Relaxed crystal structures

BaZnAl (P-6m2), relaxed in r2SCAN:
{"group": "P-6m2", "cell": {"a": 4.451, "c": 5.238}, "sites": [["Ba", "1a", 0, 0, 0], ["Al", "1d", "1/3", "2/3", 0.5], ["Zn", "1f", "2/3", "1/3", 0.5]]}

BaGaAl (P-6m2), relaxed in r2SCAN:
{"group": "P-6m2", "cell": {"a": 4.469, "c": 5.206}, "sites": [["Ba", "1a", 0, 0, 0], ["Al", "1d", "1/3", "2/3", 0.5], ["Ga", "1f", "2/3", "1/3", 0.5]]}

Ba3ZnGa2Al3 (P-62m), relaxed in r2SCAN:
{"group": "P-62m", "cell": {"a": 7.74, "c": 5.214}, "sites": [["Ba", "3f", 0.6657, 0, 0], ["Al", "3g", 0.3328, 0, 0.5], ["Ga", "2d", "1/3", "2/3", 0.5], ["Zn", "1b", 0, 0, 0.5]]}

BaInAl (P-6m2), relaxed in r2SCAN:
{"group": "P-6m2", "cell": {"a": 4.717, "c": 5.255}, "sites": [["Ba", "1a", 0, 0, 0], ["Al", "1d", "1/3", "2/3", 0.5], ["In", "1f", "2/3", "1/3", 0.5]]}

Ba3HgGa2Al3 (P-62m), relaxed in r2SCAN:
{"group": "P-62m", "cell": {"a": 7.829, "c": 5.191}, "sites": [["Ba", "3f", 0.666, 0, 0], ["Al", "3g", 0.3405, 0, 0.5], ["Ga", "2d", "1/3", "2/3", 0.5], ["Hg", "1b", 0, 0, 0.5]]}
